Relaxed structures: Pm-3m ThTe(110) on Fm-3m TaN(100)

4 cells of ThTe(110) on 9 of TaN(100), with [1-1-2] along [011]; the film is strained by +4.7% and −1.3% in the plane and −1.5% along its normal. The learned potential PET-MAD placed the film on the substrate, for up to three pairs of terminations. DFT then relaxed up to 6 Å on each side of the interface, with the rest of the substrate held and the rest of the film rigid, and the same atoms of each slab alone.

The interface (54 N, 54 Ta, 20 Te and 20 Th atoms), relaxed in r2SCAN+rVV10:
148
Lattice="-9.3095 0 0 -3.1032 -9.3095 0 0 0 38.4" pbc="T T F"
N -9.587 -6.307 6.732
N -6.484 -6.307 6.732
N -3.381 -6.307 6.732
N -9.587 -3.204 6.732
N -6.484 -3.204 6.732
N -3.381 -3.204 6.732
N -6.484 -0.101 6.732
N -3.381 -0.101 6.732
N -0.277 -0.101 6.732
Ta -11.14 -7.862 7.093
Ta -8.037 -7.862 7.093
Ta -4.934 -7.862 7.093
Ta -8.037 -4.759 7.093
Ta -4.934 -4.759 7.093
Ta -1.831 -4.759 7.093
Ta -8.037 -1.655 7.093
Ta -4.934 -1.655 7.093
Ta -1.831 -1.655 7.093
Ta -9.547 -6.285 9.019
Ta -6.444 -6.285 9.019
Ta -3.341 -6.285 9.019
Ta -9.547 -3.182 9.019
Ta -6.444 -3.182 9.019
Ta -3.341 -3.182 9.019
Ta -6.444 -0.079 9.019
Ta -3.341 -0.079 9.019
Ta -0.238 -0.079 9.019
N -11.098 -7.833 9.27
N -7.995 -7.833 9.27
N -4.892 -7.833 9.27
N -7.995 -4.73 9.27
N -4.892 -4.73 9.27
N -1.789 -4.73 9.27
N -7.995 -1.627 9.27
N -4.892 -1.627 9.27
N -1.789 -1.627 9.27
N -9.61 -6.299 11.273
N -6.507 -6.299 11.273
N -3.404 -6.299 11.273
N -9.61 -3.196 11.273
N -6.507 -3.196 11.273
N -3.404 -3.196 11.273
N -6.507 -0.093 11.273
N -3.404 -0.093 11.273
N -0.301 -0.093 11.273
Ta -11.154 -7.848 11.485
Ta -8.05 -7.848 11.485
Ta -4.947 -7.848 11.485
Ta -8.05 -4.745 11.485
Ta -4.947 -4.745 11.485
Ta -1.844 -4.745 11.485
Ta -8.05 -1.641 11.485
Ta -4.947 -1.641 11.485
Ta -1.844 -1.641 11.485
Ta -3.084 -9.199 13.447
Ta -3.082 -3.011 13.445
Ta -9.344 -9.166 13.471
Ta -6.269 -9.149 13.463
Ta -9.319 -6.087 13.45
Ta -6.214 -6.101 13.46
Ta -3.159 -6.052 13.47
Ta -9.338 -2.966 13.47
Ta -6.259 -2.952 13.452
N -4.651 -7.658 13.665
N -10.9 -7.615 13.748
N -7.785 -4.54 13.705
N -4.715 -4.503 13.732
N -1.544 -4.545 13.708
N -4.676 -1.441 13.656
N -1.595 -1.408 13.726
N -7.806 -7.625 13.784
N -7.78 -1.421 13.754
N -6.384 -9.295 15.702
N -3.135 -9.171 15.716
N -6.22 -6.172 15.69
N -3.291 -6.154 15.717
N -6.349 -3.019 15.71
N -3.133 -3.002 15.702
N -9.403 -9.258 15.785
Ta -4.795 -7.788 15.849
N -9.368 -6.084 15.755
N -9.434 -3.067 15.764
Ta -4.744 -1.615 15.828
Ta -7.774 -4.638 15.932
Ta -1.718 -4.616 15.908
Ta -4.762 -4.52 15.948
Ta -1.63 -1.39 15.946
Ta -7.847 -7.65 16.008
Ta -10.944 -7.627 15.99
Ta -7.909 -1.458 15.976
Ta -6.356 -9.065 17.887
Ta -3.088 -6.116 17.911
Ta -6.242 -5.99 17.917
Ta -3.133 -3.109 17.91
Ta -6.456 -2.887 17.926
N -4.72 -1.452 17.914
Ta -9.175 -9.075 17.973
N -4.677 -7.634 17.961
Ta -9.589 -6.083 17.976
Ta -9.211 -2.919 17.962
Ta -0.141 -0.066 17.957
N -7.891 -4.588 18.115
N -1.549 -4.451 18.083
N -11.009 -7.787 18.247
N -4.75 -4.482 18.187
N -1.744 -1.477 18.171
N -7.738 -1.249 18.215
N -7.786 -7.443 18.335
Th -11.014 -8.804 20.609
Th -4.756 -4.321 20.613
Th -1.712 -1.74 20.619
Th -7.838 -6.67 20.68
Te -10.978 -5.505 20.924
Te -7.895 -3.063 20.875
Te -4.813 -0.683 20.925
Te -4.788 -7.731 21.023
Th -6.352 -8.884 23.547
Te -6.358 -5.379 23.524
Th -9.447 -4.236 23.516
Te -3.236 -3.075 23.493
Th -6.346 -1.905 23.523
Te -9.427 -0.755 23.529
Te -9.445 -7.728 23.571
Th -3.228 -6.574 23.553
Th -10.997 -8.892 26.214
Te -4.791 -7.728 26.214
Th -7.894 -6.564 26.214
Te -10.997 -5.401 26.214
Th -4.791 -4.237 26.214
Te -7.894 -3.073 26.214
Th -1.687 -1.909 26.214
Te -4.791 -0.746 26.214
Te -9.449 -7.727 28.845
Te -6.346 -5.4 28.845
Te -3.243 -3.073 28.845
Te -9.449 -0.745 28.845
Th -6.344 -8.887 28.914
Th -3.241 -6.56 28.914
Th -9.447 -4.233 28.914
Th -6.344 -1.905 28.914
Th -11.008 -8.889 31.337
Th -7.905 -6.561 31.337
Th -4.802 -4.234 31.337
Th -1.698 -1.906 31.337
Te -4.799 -7.727 31.668
Te -11.006 -5.4 31.668
Te -7.902 -3.073 31.668
Te -4.799 -0.745 31.668

The slab of Fm-3m TaN(100) alone (54 N and 54 Ta atoms), relaxed in r2SCAN+rVV10:
108
Lattice="-9.3095 0 0 -3.1032 -9.3095 0 0 0 25.6" pbc="T T F"
N -9.587 -6.307 7.027
N -6.484 -6.307 7.027
N -3.381 -6.307 7.027
N -9.587 -3.204 7.027
N -6.484 -3.204 7.027
N -3.381 -3.204 7.027
N -6.484 -0.101 7.027
N -3.381 -0.101 7.027
N -0.277 -0.101 7.027
Ta -11.14 -7.862 7.388
Ta -8.037 -7.862 7.388
Ta -4.934 -7.862 7.388
Ta -8.037 -4.759 7.388
Ta -4.934 -4.759 7.388
Ta -1.831 -4.759 7.388
Ta -8.037 -1.655 7.388
Ta -4.934 -1.655 7.388
Ta -1.831 -1.655 7.388
Ta -9.547 -6.285 9.313
Ta -6.444 -6.285 9.313
Ta -3.341 -6.285 9.313
Ta -9.547 -3.182 9.313
Ta -6.444 -3.182 9.313
Ta -3.341 -3.182 9.313
Ta -6.444 -0.079 9.313
Ta -3.341 -0.079 9.313
Ta -0.238 -0.079 9.313
N -11.098 -7.833 9.565
N -7.995 -7.833 9.565
N -4.892 -7.833 9.565
N -7.995 -4.73 9.565
N -4.892 -4.73 9.565
N -1.789 -4.73 9.565
N -7.995 -1.627 9.565
N -4.892 -1.627 9.565
N -1.789 -1.627 9.565
N -9.61 -6.299 11.568
N -6.507 -6.299 11.568
N -3.404 -6.299 11.568
N -9.61 -3.196 11.568
N -6.507 -3.196 11.568
N -3.404 -3.196 11.568
N -6.507 -0.093 11.568
N -3.404 -0.093 11.568
N -0.301 -0.093 11.568
Ta -11.154 -7.848 11.78
Ta -8.05 -7.848 11.78
Ta -4.947 -7.848 11.78
Ta -8.05 -4.745 11.78
Ta -4.947 -4.745 11.78
Ta -1.844 -4.745 11.78
Ta -8.05 -1.641 11.78
Ta -4.947 -1.641 11.78
Ta -1.844 -1.641 11.78
Ta -9.287 -9.22 13.747
Ta -6.19 -9.21 13.747
Ta -3.099 -9.209 13.746
Ta -9.304 -6.103 13.746
Ta -6.191 -6.113 13.748
Ta -3.081 -6.114 13.748
Ta -9.284 -3.014 13.748
Ta -6.196 -3 13.747
Ta -3.095 -3.005 13.748
N -10.847 -7.673 14.02
N -7.753 -7.662 14.019
N -4.646 -7.66 14.025
N -7.743 -4.567 14.025
N -4.647 -4.565 14.019
N -1.547 -4.553 14.022
N -7.754 -1.452 14.021
N -4.643 -1.458 14.027
N -1.541 -1.466 14.018
N -9.384 -9.288 16.009
N -6.284 -9.279 16.013
N -3.193 -9.289 16.01
N -9.398 -6.181 16.011
N -6.289 -6.189 16.009
N -3.175 -6.177 16.012
N -9.38 -3.076 16.011
N -6.289 -3.076 16.015
N -3.19 -3.088 16.01
Ta -10.942 -7.736 16.227
Ta -7.845 -7.725 16.227
Ta -4.726 -7.725 16.231
Ta -7.834 -4.631 16.23
Ta -4.743 -4.633 16.226
Ta -1.626 -4.616 16.23
Ta -7.838 -1.512 16.229
Ta -4.724 -1.526 16.23
Ta -1.639 -1.53 16.225
Ta -9.283 -9.211 18.147
Ta -6.186 -9.202 18.148
Ta -3.076 -9.203 18.147
Ta -9.283 -6.103 18.147
Ta -6.179 -6.101 18.147
Ta -3.081 -6.101 18.146
Ta -9.287 -3.002 18.147
Ta -6.187 -2.994 18.149
Ta -3.081 -2.992 18.147
N -10.85 -7.66 18.534
N -7.749 -7.661 18.536
N -4.643 -7.662 18.54
N -7.746 -4.558 18.54
N -4.646 -4.555 18.534
N -1.544 -4.558 18.537
N -7.751 -1.456 18.54
N -4.644 -1.454 18.545
N -1.542 -1.454 18.533

The strained slab of Pm-3m ThTe(110) alone (20 Te and 20 Th atoms), relaxed in r2SCAN+rVV10:
40
Lattice="-9.3095 0 0 -3.1032 -9.3095 0 0 0 24" pbc="T T F"
Te -5.127 -7.751 6.54
Te -2.024 -5.424 6.54
Te -8.23 -3.096 6.54
Te -5.127 -0.769 6.54
Th -11.333 -8.913 6.807
Th -8.23 -6.585 6.807
Th -5.127 -4.258 6.807
Th -2.024 -1.931 6.807
Th -6.678 -8.915 9.263
Te -9.781 -7.751 9.33
Th -3.575 -6.588 9.263
Te -6.678 -5.424 9.33
Th -9.781 -4.26 9.263
Te -3.575 -3.096 9.33
Th -6.678 -1.933 9.263
Te -0.471 -0.769 9.33
Th -11.331 -8.915 12
Te -5.125 -7.751 12
Th -8.228 -6.588 12
Te -2.022 -5.424 12
Th -5.125 -4.26 12
Te -8.228 -3.096 12
Th -2.022 -1.933 12
Te -5.125 -0.769 12
Te -9.784 -7.751 14.631
Te -6.68 -5.423 14.631
Te -3.577 -3.096 14.631
Te -0.474 -0.769 14.631
Th -6.678 -8.911 14.7
Th -3.575 -6.583 14.7
Th -9.782 -4.256 14.7
Th -6.678 -1.929 14.7
Th -11.342 -8.912 17.122
Th -8.239 -6.584 17.122
Th -5.136 -4.257 17.122
Th -2.033 -1.93 17.122
Te -5.134 -7.751 17.454
Te -2.03 -5.423 17.454
Te -8.237 -3.096 17.454
Te -5.134 -0.768 17.454
